Relaxed point defects in CuPtAl4 (P4/mmm)

Each is one defect in a periodic cell, named by the atoms that it adds and removes. Nearby atoms may have rearranged, and its site needn't be the most stable one. Unless it was free, the lattice is the bulk crystal's, which may come from another functional.

One interstitial H atom (Al8Cu2HPt2), relaxed in r2SCAN with the lattice free:
13
Lattice="-4.1626 -4.1626 0.0001 -8.3251 0 0.0001 20.8128 -0.0001 -5.759" pbc="T T T"
Al 6.217 -4.141 -4.332
Al 10.438 -4.141 -4.332
Al 12.49 -2.089 -4.332
Al 8.328 -2.03 -4.332
H 8.328 -4.141 -4.232
Pt 2.084 -2.06 -2.881
Pt 6.246 -2.06 -2.881
Al -6.235 -4.141 -1.408
Al -2.085 -4.141 -1.408
Al -4.16 -2.066 -1.408
Al 0.003 -2.053 -1.408
Cu -8.323 -4.141 -0.018
Cu -4.16 -4.141 -0.023
